Relaxed structures from a DFT study of these cases:
- a 2-atom Ir cluster on TiN(111), with a full layer of O in the places of the next N, and H on one O in three
- a single Ir adatom on TiN(111), with a full layer of O in the places of the next N, and H on one O in three
- a 3-atom Ir cluster on TiN(111), with a full layer of O in the places of the next N, and H on one O in three
- a 4-atom Ir cluster on TiN(111), with a full layer of O in the places of the next N, and H on one O in three
- a 5-atom Ir cluster on TiN(111), with a full layer of O in the places of the next N, and H on one O in three
- a 6-atom Ir cluster on TiN(111), with a full layer of O in the places of the next N, and H on one O in three

They can include metastable forms and reference structures, such as a clean host or a free molecule. Learned potentials proposed many of the starting structures, and made any amorphous part.

A slab (H4Ir3N36O24Ti48, net moment 1.2 μB), relaxed in r2SCAN+rVV10 with the first 48 atoms held:
115
Lattice="10.3475 0 0 -5.1737 8.9612 0 0 0 28.8" pbc="T T F"
O 4.307 1.491 2
O 9.481 1.491 2
O 1.72 2.984 2
O 6.894 2.984 2
O -0.866 4.478 2
O 4.307 4.478 2
O 1.72 5.971 2
O 6.894 5.971 2
O -0.866 7.465 2
O 4.307 7.465 2
O -3.454 8.958 2
O 1.72 8.958 2
Ti 0.858 1.491 2.95
Ti 6.032 1.491 2.95
Ti 3.445 2.984 2.95
Ti 8.618 2.984 2.95
Ti 0.858 4.478 2.95
Ti 6.032 4.478 2.95
Ti -1.729 5.971 2.95
Ti 3.445 5.971 2.95
Ti 0.858 7.465 2.95
Ti 6.031 7.465 2.95
Ti -1.729 8.958 2.95
Ti 3.445 8.958 2.95
N 2.583 1.491 4.17
N 7.756 1.491 4.17
N -0.004 2.984 4.17
N 5.17 2.984 4.17
N 2.583 4.478 4.17
N 7.756 4.478 4.17
N -0.004 5.971 4.17
N 5.17 5.971 4.17
N -2.591 7.465 4.17
N 2.583 7.465 4.17
N -0.004 8.958 4.17
N 5.17 8.958 4.17
Ti 4.307 1.491 5.389
Ti 9.481 1.491 5.389
Ti 1.72 2.984 5.389
Ti 6.894 2.984 5.389
Ti -0.866 4.478 5.389
Ti 4.307 4.478 5.389
Ti 1.72 5.971 5.389
Ti 6.894 5.971 5.389
Ti -0.866 7.465 5.389
Ti 4.307 7.465 5.389
Ti -3.454 8.958 5.389
Ti 1.72 8.958 5.389
N 8.624 0.01 6.618
N 0.852 1.496 6.624
N 6.026 1.495 6.61
N 3.435 2.975 6.609
N 8.625 2.98 6.621
N 0.855 4.472 6.615
N 6.031 4.46 6.607
N -1.73 5.962 6.604
N 3.451 5.976 6.599
N 0.861 7.479 6.596
N 6.034 7.467 6.616
N -1.746 8.956 6.611
Ti 5.146 0.002 7.819
Ti 7.734 1.503 7.827
Ti 5.137 2.97 7.832
Ti 2.594 4.485 7.802
Ti 7.745 4.473 7.837
Ti 0.001 5.998 7.789
Ti 5.183 5.951 7.81
Ti -2.583 7.439 7.825
Ti 2.578 7.455 7.805
Ti 0.005 0.006 7.853
Ti 2.569 1.482 7.861
Ti -0.009 2.981 7.88
N 4.323 4.458 9.044
N -3.438 5.965 9.047
N 1.746 6.015 9.015
N -0.891 7.456 9.041
N 4.292 7.453 9.031
N 1.718 8.949 9.038
N 1.696 0.027 9.112
N -0.861 1.507 9.13
N 4.307 1.497 9.06
N 1.696 2.958 9.109
N 6.922 2.962 9.092
N -0.867 4.472 9.051
Ti 3.474 0.027 10.217
Ti 8.61 0.025 10.242
Ti 6.019 1.414 10.228
Ti 3.387 3.001 10.229
Ti 6.091 4.512 10.236
Ti 0.952 4.616 10.186
Ti -1.682 5.882 10.233
Ti 3.512 5.906 10.219
Ti 5.994 7.393 10.187
Ti 0.766 7.481 10.218
Ti 8.613 2.871 10.482
Ti 0.843 1.507 10.585
O 2.6 4.507 11.233
O 5.176 5.936 11.235
O 0.005 6.016 11.218
O -0.016 8.937 11.245
O 0.014 3.383 11.313
O 7.761 4.46 11.262
O 2.555 7.42 11.344
O 5.108 8.733 11.255
O 7.567 1.421 11.387
O 2.73 1.482 11.391
O 5.169 2.988 11.371
O -2.598 7.444 11.369
H 5.18 2.974 12.334
H -2.639 7.485 12.333
H 2.572 7.463 12.307
Ir 9.431 1.177 12.438
H -0.024 3.435 12.37
Ir 1.45 1.593 13.027
Ir -0.316 2.644 14.24

A slab (H4Ir3N36O24Ti48, net moment 0.4 μB), relaxed in r2SCAN+rVV10 with the first 48 atoms held:
115
Lattice="10.3475 0 0 -5.1737 8.9612 0 0 0 28.8" pbc="T T F"
O 4.307 1.491 2
O 9.481 1.491 2
O 1.72 2.984 2
O 6.894 2.984 2
O -0.866 4.478 2
O 4.307 4.478 2
O 1.72 5.971 2
O 6.894 5.971 2
O -0.866 7.465 2
O 4.307 7.465 2
O -3.454 8.958 2
O 1.72 8.958 2
Ti 0.858 1.491 2.95
Ti 6.032 1.491 2.95
Ti 3.445 2.984 2.95
Ti 8.618 2.984 2.95
Ti 0.858 4.478 2.95
Ti 6.032 4.478 2.95
Ti -1.729 5.971 2.95
Ti 3.445 5.971 2.95
Ti 0.858 7.465 2.95
Ti 6.031 7.465 2.95
Ti -1.729 8.958 2.95
Ti 3.445 8.958 2.95
N 2.583 1.491 4.17
N 7.756 1.491 4.17
N -0.004 2.984 4.17
N 5.17 2.984 4.17
N 2.583 4.478 4.17
N 7.756 4.478 4.17
N -0.004 5.971 4.17
N 5.17 5.971 4.17
N -2.591 7.465 4.17
N 2.583 7.465 4.17
N -0.004 8.958 4.17
N 5.17 8.958 4.17
Ti 4.307 1.491 5.389
Ti 9.481 1.491 5.389
Ti 1.72 2.984 5.389
Ti 6.894 2.984 5.389
Ti -0.866 4.478 5.389
Ti 4.307 4.478 5.389
Ti 1.72 5.971 5.389
Ti 6.894 5.971 5.389
Ti -0.866 7.465 5.389
Ti 4.307 7.465 5.389
Ti -3.454 8.958 5.389
Ti 1.72 8.958 5.389
N 3.447 0 6.614
N 0.865 1.489 6.612
N 6.035 1.487 6.612
N 3.448 2.979 6.613
N 8.621 2.983 6.605
N 0.854 4.474 6.603
N 6.032 4.48 6.605
N -1.734 5.976 6.613
N 3.441 5.969 6.605
N 0.852 7.465 6.612
N 6.031 7.468 6.615
N 3.443 8.954 6.604
Ti 5.161 0 7.837
Ti 10.331 0.01 7.822
Ti 7.773 1.489 7.824
Ti -0.004 2.979 7.821
Ti 5.182 2.983 7.815
Ti 2.565 4.468 7.815
Ti 7.756 4.467 7.82
Ti -0.008 5.957 7.809
Ti 5.162 5.967 7.807
Ti -2.588 7.48 7.829
Ti 2.58 7.463 7.824
Ti 2.589 1.484 7.852
N 6.881 3.001 9.042
N 1.733 5.978 9.043
N 6.89 5.96 9.048
N 4.286 1.466 9.092
N 9.475 1.49 9.056
N 1.716 2.989 9.056
N -0.866 4.482 9.053
N 4.309 4.486 9.052
N -0.875 7.479 9.091
N 4.309 7.458 9.052
N -3.424 8.95 9.086
N 1.729 8.958 9.05
Ti 0.847 1.452 10.201
Ti 6.026 1.516 10.214
Ti 8.568 2.993 10.208
Ti 0.904 4.536 10.228
Ti 3.462 3.021 10.255
Ti 6.041 4.48 10.341
Ti -1.714 5.962 10.296
Ti 3.447 5.977 10.318
Ti 0.877 7.443 10.273
Ti 6.01 7.474 10.276
Ti 3.461 8.944 10.271
Ti -1.728 8.952 10.512
O 5.171 3.005 11.216
O 2.578 4.485 11.23
O 7.749 4.478 11.233
O -0.009 5.964 11.226
O 5.167 5.96 11.228
O -2.647 7.385 11.232
O 2.587 7.456 11.226
O -5.173 8.959 11.247
O 7.777 1.501 11.307
O 2.517 1.581 11.313
O 0.099 8.947 11.262
O -0.011 3.003 11.371
H 0.006 3.036 12.336
Ir 3.021 0.519 13.056
Ir 7.409 1.183 13.33
Ir 5.239 0.692 13.518
H -2.156 8.365 14.185
H 7.725 1.069 14.88
H 5.088 1.161 14.997

A slab (H4Ir3N36O24Ti48, net moment 1.7 μB), relaxed in r2SCAN+rVV10 with the first 48 atoms held:
115
Lattice="10.3475 0 0 -5.1737 8.9612 0 0 0 28.8" pbc="T T F"
O 4.307 1.491 2
O 9.481 1.491 2
O 1.72 2.984 2
O 6.894 2.984 2
O -0.866 4.478 2
O 4.307 4.478 2
O 1.72 5.971 2
O 6.894 5.971 2
O -0.866 7.465 2
O 4.307 7.465 2
O -3.454 8.958 2
O 1.72 8.958 2
Ti 0.858 1.491 2.95
Ti 6.032 1.491 2.95
Ti 3.445 2.984 2.95
Ti 8.618 2.984 2.95
Ti 0.858 4.478 2.95
Ti 6.032 4.478 2.95
Ti -1.729 5.971 2.95
Ti 3.445 5.971 2.95
Ti 0.858 7.465 2.95
Ti 6.031 7.465 2.95
Ti -1.729 8.958 2.95
Ti 3.445 8.958 2.95
N 2.583 1.491 4.17
N 7.756 1.491 4.17
N -0.004 2.984 4.17
N 5.17 2.984 4.17
N 2.583 4.478 4.17
N 7.756 4.478 4.17
N -0.004 5.971 4.17
N 5.17 5.971 4.17
N -2.591 7.465 4.17
N 2.583 7.465 4.17
N -0.004 8.958 4.17
N 5.17 8.958 4.17
Ti 4.307 1.491 5.389
Ti 9.481 1.491 5.389
Ti 1.72 2.984 5.389
Ti 6.894 2.984 5.389
Ti -0.866 4.478 5.389
Ti 4.307 4.478 5.389
Ti 1.72 5.971 5.389
Ti 6.894 5.971 5.389
Ti -0.866 7.465 5.389
Ti 4.307 7.465 5.389
Ti -3.454 8.958 5.389
Ti 1.72 8.958 5.389
N 0.859 1.494 6.616
N 6.032 1.493 6.616
N 3.449 2.983 6.616
N 8.623 2.984 6.617
N 0.855 4.475 6.616
N 6.028 4.474 6.614
N -1.732 5.972 6.615
N 3.441 5.972 6.615
N 0.858 7.466 6.615
N 6.033 7.466 6.614
N -1.729 8.956 6.615
N 3.443 8.956 6.615
Ti 5.165 0.002 7.846
Ti 10.34 0.003 7.84
Ti 2.581 1.491 7.838
Ti 7.757 1.492 7.837
Ti 2.58 4.473 7.843
Ti 7.753 4.471 7.846
Ti -0.002 5.974 7.836
Ti 5.171 5.975 7.831
Ti -0.003 2.977 7.865
Ti 5.171 2.978 7.861
Ti -2.594 7.47 7.856
Ti 2.581 7.466 7.85
N -0.868 1.504 9.066
N 4.313 1.504 9.067
N 1.713 2.996 9.066
N 6.881 2.984 9.071
N -0.861 4.476 9.074
N 4.309 4.473 9.069
N -3.442 5.972 9.062
N 1.726 5.983 9.077
N -0.875 7.455 9.069
N 4.296 7.451 9.06
N -3.443 8.946 9.061
N 1.716 8.948 9.062
Ti 3.5 0.034 10.233
Ti 8.632 0.029 10.197
Ti 6.047 1.435 10.238
Ti 0.889 1.454 10.189
Ti 3.381 2.991 10.243
Ti 8.553 2.999 10.246
Ti 5.984 7.425 10.226
Ti 0.896 4.548 10.272
Ti 6.064 4.544 10.251
Ti -1.7 5.904 10.282
Ti 3.473 5.906 10.279
Ti 0.784 7.468 10.271
O 5.176 0 11.279
O -0.007 3.012 11.347
O 2.584 4.476 11.27
O 7.746 4.475 11.267
O -0.005 5.976 11.264
O 5.168 5.968 11.262
O 5.178 8.916 11.284
O 2.611 1.48 11.379
O 7.735 1.493 11.38
O 5.168 2.992 11.394
O -2.6 7.468 11.373
O 2.576 7.467 11.373
H 0.006 2.791 12.305
H -2.667 7.733 12.319
H 2.637 7.759 12.317
H 5.17 3.046 12.357
Ir -0.003 0.563 13.22
Ir 8.141 1.026 13.295
Ir 2.187 1.085 13.307

A slab (H4Ir3N36O24Ti48, net moment 0.9 μB), relaxed in r2SCAN+rVV10 with the first 48 atoms held:
115
Lattice="10.3475 0 0 -5.1737 8.9612 0 0 0 28.8" pbc="T T F"
O 4.307 1.491 2
O 9.481 1.491 2
O 1.72 2.984 2
O 6.894 2.984 2
O -0.866 4.478 2
O 4.307 4.478 2
O 1.72 5.971 2
O 6.894 5.971 2
O -0.866 7.465 2
O 4.307 7.465 2
O -3.454 8.958 2
O 1.72 8.958 2
Ti 0.858 1.491 2.95
Ti 6.032 1.491 2.95
Ti 3.445 2.984 2.95
Ti 8.618 2.984 2.95
Ti 0.858 4.478 2.95
Ti 6.032 4.478 2.95
Ti -1.729 5.971 2.95
Ti 3.445 5.971 2.95
Ti 0.858 7.465 2.95
Ti 6.031 7.465 2.95
Ti -1.729 8.958 2.95
Ti 3.445 8.958 2.95
N 2.583 1.491 4.17
N 7.756 1.491 4.17
N -0.004 2.984 4.17
N 5.17 2.984 4.17
N 2.583 4.478 4.17
N 7.756 4.478 4.17
N -0.004 5.971 4.17
N 5.17 5.971 4.17
N -2.591 7.465 4.17
N 2.583 7.465 4.17
N -0.004 8.958 4.17
N 5.17 8.958 4.17
Ti 4.307 1.491 5.389
Ti 9.481 1.491 5.389
Ti 1.72 2.984 5.389
Ti 6.894 2.984 5.389
Ti -0.866 4.478 5.389
Ti 4.307 4.478 5.389
Ti 1.72 5.971 5.389
Ti 6.894 5.971 5.389
Ti -0.866 7.465 5.389
Ti 4.307 7.465 5.389
Ti -3.454 8.958 5.389
Ti 1.72 8.958 5.389
N 0.856 1.494 6.605
N 6.03 1.495 6.622
N 3.452 2.986 6.616
N 8.618 2.979 6.617
N 0.856 4.475 6.608
N 6.027 4.471 6.618
N -1.732 5.972 6.609
N 3.441 5.974 6.612
N 0.858 7.472 6.618
N 6.034 7.464 6.607
N -1.726 8.958 6.615
N 3.439 8.96 6.617
Ti 10.344 0.001 7.829
Ti 2.577 1.496 7.817
Ti 0.001 2.977 7.842
Ti 2.579 4.478 7.838
Ti 7.755 4.477 7.828
Ti -0.005 5.972 7.83
Ti 5.169 5.98 7.83
Ti -2.592 7.46 7.837
Ti 2.577 7.468 7.848
Ti 5.171 0.013 7.859
Ti 7.74 1.489 7.864
Ti 5.168 2.971 7.877
N -0.862 1.502 9.049
N -3.467 8.947 9.035
N 6.893 0.013 9.109
N 4.338 1.503 9.101
N 1.705 2.987 9.056
N 6.877 2.967 9.102
N -0.863 4.486 9.055
N 4.309 4.47 9.067
N -3.445 5.981 9.063
N 1.735 5.973 9.051
N -0.878 7.45 9.05
N 4.302 7.451 9.055
Ti 3.423 0.029 10.169
Ti 8.698 0.019 10.217
Ti 0.876 1.438 10.218
Ti 3.358 2.977 10.245
Ti 8.58 3.026 10.222
Ti 0.892 4.549 10.245
Ti 6.074 4.545 10.25
Ti 0.818 7.418 10.212
Ti -1.704 5.929 10.288
Ti 3.478 5.896 10.268
Ti 5.969 7.458 10.267
Ti 6.109 1.451 10.423
O 5.164 5.98 11.249
O 2.527 1.481 11.342
O 7.986 1.513 11.348
O -2.588 4.482 11.262
O 2.568 4.481 11.254
O -0.011 5.96 11.254
O -0.088 8.828 11.28
O -5.143 8.953 11.262
O 0.018 3.002 11.371
O 5.096 3.087 11.353
O -2.622 7.467 11.353
O 2.585 7.461 11.377
H 5.212 2.936 12.32
H 0.006 3.021 12.336
H 2.522 7.603 12.335
H -2.611 7.909 12.298
Ir 6.883 1.381 12.996
Ir 4.856 0.384 13.194
Ir 2.642 0.791 13.351

A slab (H4Ir3N36O24Ti48, net moment 1.7 μB), relaxed in r2SCAN+rVV10 with the first 48 atoms held:
115
Lattice="10.3475 0 0 -5.1737 8.9612 0 0 0 28.8" pbc="T T F"
O 4.307 1.491 2
O 9.481 1.491 2
O 1.72 2.984 2
O 6.894 2.984 2
O -0.866 4.478 2
O 4.307 4.478 2
O 1.72 5.971 2
O 6.894 5.971 2
O -0.866 7.465 2
O 4.307 7.465 2
O -3.454 8.958 2
O 1.72 8.958 2
Ti 0.858 1.491 2.95
Ti 6.032 1.491 2.95
Ti 3.445 2.984 2.95
Ti 8.618 2.984 2.95
Ti 0.858 4.478 2.95
Ti 6.032 4.478 2.95
Ti -1.729 5.971 2.95
Ti 3.445 5.971 2.95
Ti 0.858 7.465 2.95
Ti 6.031 7.465 2.95
Ti -1.729 8.958 2.95
Ti 3.445 8.958 2.95
N 2.583 1.491 4.17
N 7.756 1.491 4.17
N -0.004 2.984 4.17
N 5.17 2.984 4.17
N 2.583 4.478 4.17
N 7.756 4.478 4.17
N -0.004 5.971 4.17
N 5.17 5.971 4.17
N -2.591 7.465 4.17
N 2.583 7.465 4.17
N -0.004 8.958 4.17
N 5.17 8.958 4.17
Ti 4.307 1.491 5.389
Ti 9.481 1.491 5.389
Ti 1.72 2.984 5.389
Ti 6.894 2.984 5.389
Ti -0.866 4.478 5.389
Ti 4.307 4.478 5.389
Ti 1.72 5.971 5.389
Ti 6.894 5.971 5.389
Ti -0.866 7.465 5.389
Ti 4.307 7.465 5.389
Ti -3.454 8.958 5.389
Ti 1.72 8.958 5.389
N 0.856 1.492 6.616
N 6.032 1.494 6.615
N -1.724 2.985 6.614
N 3.447 2.984 6.615
N 0.857 4.474 6.616
N 6.029 4.478 6.614
N -1.727 5.976 6.615
N 3.442 5.973 6.616
N 0.862 7.466 6.616
N 6.034 7.465 6.615
N -1.73 8.959 6.615
N 3.442 8.955 6.617
Ti 2.579 1.496 7.847
Ti 7.762 1.492 7.847
Ti 2.582 4.479 7.837
Ti 7.752 4.479 7.832
Ti 0.002 5.971 7.844
Ti 5.165 5.979 7.842
Ti -0.008 8.958 7.836
Ti 5.168 8.959 7.836
Ti 0.001 2.98 7.86
Ti 5.168 2.99 7.856
Ti -2.59 7.467 7.851
Ti 2.589 7.459 7.866
N -0.859 1.503 9.07
N 4.32 1.493 9.069
N 1.706 2.987 9.066
N 6.888 2.975 9.062
N -0.863 4.473 9.069
N 4.312 4.464 9.062
N -3.436 5.974 9.06
N 1.715 5.984 9.066
N -0.88 7.466 9.076
N 4.296 7.473 9.067
N -3.442 8.957 9.061
N 1.719 8.953 9.074
Ti 8.641 0.061 10.246
Ti 0.898 1.449 10.239
Ti 3.385 2.955 10.232
Ti 0.886 4.537 10.245
Ti 6.093 4.495 10.226
Ti 3.459 5.926 10.192
Ti 5.999 7.472 10.197
Ti 3.48 0.064 10.271
Ti 6.076 1.433 10.284
Ti 8.546 2.99 10.251
Ti -1.685 5.915 10.279
Ti 0.777 7.469 10.268
O 5.167 0.001 11.265
O 2.578 1.488 11.278
O 7.764 1.498 11.266
O -2.585 4.478 11.262
O 5.206 5.941 11.283
O -0.003 5.97 11.269
O 2.558 7.482 11.348
O 0.004 0.018 11.381
O -0.01 2.989 11.394
O 5.171 2.994 11.372
O 2.577 4.446 11.38
O -2.587 7.471 11.373
H 4.963 3.195 12.317
H 2.722 7.377 12.309
H -2.864 7.561 12.318
H -0.058 3.013 12.357
Ir 4.687 6.244 13.217
Ir 3.15 4.601 13.305
Ir 5.376 8.385 13.295

A slab (H4Ir3N36O24Ti48, net moment 1.4 μB), relaxed in RPBE with the first 48 atoms held:
115
Lattice="10.3475 0 0 -5.1737 8.9612 0 0 0 28.8" pbc="T T F"
O 4.307 1.491 2
O 9.481 1.491 2
O 1.72 2.984 2
O 6.894 2.984 2
O -0.866 4.478 2
O 4.307 4.478 2
O 1.72 5.971 2
O 6.894 5.971 2
O -0.866 7.465 2
O 4.307 7.465 2
O -3.454 8.958 2
O 1.72 8.958 2
Ti 0.858 1.491 2.95
Ti 6.032 1.491 2.95
Ti 3.445 2.984 2.95
Ti 8.619 2.984 2.95
Ti 0.858 4.478 2.95
Ti 6.032 4.478 2.95
Ti -1.729 5.971 2.95
Ti 3.445 5.971 2.95
Ti 0.858 7.465 2.95
Ti 6.031 7.465 2.95
Ti -1.729 8.958 2.95
Ti 3.445 8.958 2.95
N 2.583 1.491 4.17
N 7.756 1.491 4.17
N -0.004 2.984 4.17
N 5.17 2.984 4.17
N 2.583 4.478 4.17
N 7.756 4.478 4.17
N -0.004 5.971 4.17
N 5.17 5.971 4.17
N -2.591 7.465 4.17
N 2.583 7.465 4.17
N -0.004 8.958 4.17
N 5.17 8.958 4.17
Ti 4.307 1.491 5.389
Ti 9.481 1.491 5.389
Ti 1.72 2.984 5.389
Ti 6.894 2.984 5.389
Ti -0.866 4.478 5.389
Ti 4.307 4.478 5.389
Ti 1.72 5.971 5.389
Ti 6.894 5.971 5.389
Ti -0.866 7.465 5.389
Ti 4.307 7.465 5.389
Ti -3.454 8.958 5.389
Ti 1.72 8.958 5.389
N 0.858 1.494 6.647
N 6.03 1.494 6.647
N 3.449 2.984 6.649
N 8.624 2.983 6.648
N 0.856 4.475 6.647
N 6.029 4.473 6.647
N -1.731 5.972 6.649
N 3.442 5.974 6.647
N 0.858 7.467 6.647
N 6.034 7.466 6.645
N -1.73 8.956 6.646
N 3.443 8.957 6.647
Ti 5.164 0.003 7.897
Ti 10.34 0.002 7.889
Ti 2.583 1.491 7.888
Ti 7.754 1.494 7.887
Ti -0.004 2.98 7.915
Ti 5.171 2.979 7.912
Ti 2.582 4.475 7.898
Ti 7.754 4.47 7.897
Ti 0.001 5.974 7.887
Ti 5.173 5.975 7.883
Ti -2.594 7.469 7.907
Ti 2.581 7.465 7.901
N -0.865 1.505 9.135
N 4.318 1.504 9.142
N 1.713 2.993 9.139
N 6.882 2.984 9.145
N -0.863 4.475 9.15
N 4.307 4.471 9.145
N -3.446 5.977 9.138
N -0.875 7.457 9.142
N 4.295 7.453 9.132
N -3.442 8.946 9.13
N 1.72 8.949 9.135
N 1.724 5.98 9.15
Ti 3.495 0.04 10.329
Ti 8.644 0.037 10.298
Ti 0.894 1.445 10.286
Ti 6.06 1.434 10.335
Ti 3.378 2.981 10.343
Ti 8.552 2.989 10.346
Ti 6.062 4.545 10.34
Ti 5.976 7.444 10.327
Ti 0.894 4.546 10.364
Ti -1.701 5.901 10.372
Ti 3.471 5.907 10.371
Ti 0.787 7.467 10.359
O 2.584 4.477 11.391
O 7.746 4.474 11.387
O -0.006 5.976 11.386
O 5.169 5.971 11.382
O 5.176 8.942 11.416
O -0.001 8.959 11.394
O 2.594 1.466 11.525
O 7.747 1.474 11.529
O -0.007 2.999 11.47
O 5.168 2.994 11.525
O -2.601 7.47 11.498
O 2.576 7.474 11.504
H 0.003 2.743 12.43
H 5.173 3.057 12.493
H -2.663 7.75 12.451
H 2.636 7.776 12.453
Ir 0.004 0.601 13.486
Ir 8.124 1.029 13.519
Ir 2.225 1.054 13.523

A slab (H4Ir3N36O24Ti48, net moment 1.1 μB), relaxed in PBEsol with the first 48 atoms held:
115
Lattice="10.3475 0 0 -5.1737 8.9612 0 0 0 28.8" pbc="T T F"
O 4.307 1.491 2
O 9.481 1.491 2
O 1.72 2.984 2
O 6.894 2.984 2
O -0.866 4.478 2
O 4.307 4.478 2
O 1.72 5.971 2
O 6.894 5.971 2
O -0.866 7.465 2
O 4.307 7.465 2
O -3.454 8.958 2
O 1.72 8.958 2
Ti 0.858 1.491 2.95
Ti 6.032 1.491 2.95
Ti 3.445 2.984 2.95
Ti 8.619 2.984 2.95
Ti 0.858 4.478 2.95
Ti 6.032 4.478 2.95
Ti -1.729 5.971 2.95
Ti 3.445 5.971 2.95
Ti 0.858 7.465 2.95
Ti 6.031 7.465 2.95
Ti -1.729 8.958 2.95
Ti 3.445 8.958 2.95
N 2.583 1.491 4.17
N 7.756 1.491 4.17
N -0.004 2.984 4.17
N 5.17 2.984 4.17
N 2.583 4.478 4.17
N 7.756 4.478 4.17
N -0.004 5.971 4.17
N 5.17 5.971 4.17
N -2.591 7.465 4.17
N 2.583 7.465 4.17
N -0.004 8.958 4.17
N 5.17 8.958 4.17
Ti 4.307 1.491 5.389
Ti 9.481 1.491 5.389
Ti 1.72 2.984 5.389
Ti 6.894 2.984 5.389
Ti -0.866 4.478 5.389
Ti 4.307 4.478 5.389
Ti 1.72 5.971 5.389
Ti 6.894 5.971 5.389
Ti -0.866 7.465 5.389
Ti 4.307 7.465 5.389
Ti -3.454 8.958 5.389
Ti 1.72 8.958 5.389
N 0.858 1.494 6.601
N 6.03 1.494 6.601
N -1.724 2.985 6.603
N 3.449 2.985 6.602
N 0.855 4.475 6.603
N 6.029 4.473 6.601
N -1.73 5.972 6.603
N 3.441 5.973 6.602
N 0.858 7.465 6.603
N 6.034 7.466 6.598
N -1.73 8.956 6.599
N 3.442 8.956 6.601
Ti 5.164 0.001 7.815
Ti 10.339 0.001 7.808
Ti 2.584 1.494 7.81
Ti 7.755 1.494 7.811
Ti -0.003 2.98 7.844
Ti 5.171 2.981 7.838
Ti 2.581 4.476 7.82
Ti 7.755 4.471 7.819
Ti 0 5.972 7.815
Ti 5.171 5.974 7.805
Ti -2.593 7.469 7.835
Ti 2.579 7.466 7.831
N -0.868 1.503 9.027
N 4.317 1.505 9.029
N 1.713 2.997 9.032
N 6.881 2.986 9.035
N -0.863 4.478 9.046
N 4.305 4.473 9.038
N -3.441 5.973 9.027
N 1.724 5.977 9.047
N -0.872 7.455 9.035
N 4.296 7.453 9.025
N -3.442 8.947 9.017
N 1.716 8.948 9.025
Ti 0.891 1.449 10.14
Ti 3.502 0.034 10.189
Ti 8.637 0.032 10.161
Ti 6.05 1.432 10.191
Ti 3.377 2.988 10.203
Ti 8.555 2.998 10.211
Ti 0.892 4.541 10.243
Ti 6.062 4.546 10.203
Ti -1.704 5.908 10.248
Ti 3.468 5.913 10.243
Ti 5.988 7.429 10.185
Ti 0.791 7.466 10.23
O 5.175 0.001 11.232
O 2.587 4.475 11.228
O 7.744 4.476 11.222
O -0.007 5.976 11.222
O 5.169 5.97 11.214
O 5.185 8.923 11.227
O 2.613 1.474 11.334
O 7.731 1.499 11.34
O -0.013 2.987 11.305
O 5.168 2.992 11.341
O -2.609 7.479 11.321
O 2.571 7.472 11.329
H -0.008 2.614 12.25
H 5.174 3.038 12.313
H -2.698 7.901 12.257
H 2.665 7.897 12.265
Ir 0.023 0.563 13.174
Ir 2.243 0.944 13.229
Ir 8.145 0.921 13.21

A slab (H4Ir3N36O24Ti48, net moment 4.8 μB), relaxed in RPBE with the first 48 atoms held:
115
Lattice="10.3475 0 0 -5.1737 8.9612 0 0 0 28.8" pbc="T T F"
O 4.307 1.491 2
O 9.481 1.491 2
O 1.72 2.984 2
O 6.894 2.984 2
O -0.866 4.478 2
O 4.307 4.478 2
O 1.72 5.971 2
O 6.894 5.971 2
O -0.866 7.465 2
O 4.307 7.465 2
O -3.454 8.958 2
O 1.72 8.958 2
Ti 0.858 1.491 2.95
Ti 6.032 1.491 2.95
Ti 3.445 2.984 2.95
Ti 8.619 2.984 2.95
Ti 0.858 4.478 2.95
Ti 6.032 4.478 2.95
Ti -1.729 5.971 2.95
Ti 3.445 5.971 2.95
Ti 0.858 7.465 2.95
Ti 6.031 7.465 2.95
Ti -1.729 8.958 2.95
Ti 3.445 8.958 2.95
N 2.583 1.491 4.17
N 7.756 1.491 4.17
N -0.004 2.984 4.17
N 5.17 2.984 4.17
N 2.583 4.478 4.17
N 7.756 4.478 4.17
N -0.004 5.971 4.17
N 5.17 5.971 4.17
N -2.591 7.465 4.17
N 2.583 7.465 4.17
N -0.004 8.958 4.17
N 5.17 8.958 4.17
Ti 4.307 1.491 5.389
Ti 9.481 1.491 5.389
Ti 1.72 2.984 5.389
Ti 6.894 2.984 5.389
Ti -0.866 4.478 5.389
Ti 4.307 4.478 5.389
Ti 1.72 5.971 5.389
Ti 6.894 5.971 5.389
Ti -0.866 7.465 5.389
Ti 4.307 7.465 5.389
Ti -3.454 8.958 5.389
Ti 1.72 8.958 5.389
N 0.855 1.49 6.646
N 6.029 1.496 6.647
N 3.447 2.985 6.646
N 8.621 2.985 6.645
N 0.86 4.475 6.647
N 6.03 4.476 6.646
N -1.727 5.974 6.646
N 3.444 5.973 6.648
N 0.863 7.467 6.647
N 6.033 7.462 6.646
N -1.73 8.957 6.645
N 3.441 8.955 6.647
Ti 2.581 1.493 7.892
Ti 7.754 1.491 7.893
Ti -0.003 2.984 7.895
Ti 5.165 2.993 7.909
Ti 2.588 4.479 7.896
Ti 7.756 4.48 7.892
Ti 0.003 5.971 7.892
Ti 5.166 5.968 7.897
Ti -2.591 7.464 7.895
Ti 2.586 7.459 7.908
Ti -0.004 8.96 7.893
Ti 5.166 8.952 7.892
N -0.863 1.499 9.142
N 4.315 1.498 9.14
N 1.706 2.981 9.138
N 6.883 2.981 9.14
N -0.864 4.467 9.135
N 4.312 4.469 9.147
N -3.443 5.983 9.137
N 1.723 5.981 9.143
N -0.875 7.466 9.143
N 4.298 7.468 9.143
N -3.445 8.951 9.135
N 1.725 8.951 9.15
Ti 3.483 0.067 10.349
Ti 0.892 1.424 10.344
Ti 3.382 2.965 10.326
Ti 8.539 2.987 10.348
Ti 0.869 4.535 10.325
Ti 6.08 4.522 10.326
Ti -1.688 5.909 10.344
Ti 3.469 5.93 10.309
Ti 5.977 7.484 10.324
Ti 8.656 0.061 10.358
Ti 6.069 1.428 10.364
Ti 0.784 7.466 10.359
O 10.344 0 11.385
O 2.573 1.486 11.383
O 7.76 1.494 11.388
O -2.582 4.484 11.383
O -0.007 5.972 11.385
O -0.008 8.958 11.388
O -0.011 2.979 11.516
O 5.167 2.99 11.504
O 2.543 4.445 11.482
O 5.218 5.989 11.482
O -2.583 7.469 11.516
O 2.583 7.465 11.51
H -0.003 2.987 12.487
H 5.074 3.149 12.468
H 2.673 7.308 12.474
H -2.594 7.465 12.487
Ir 2.799 4.595 13.544
Ir 4.961 5.843 13.544
Ir 3.887 5.207 15.568
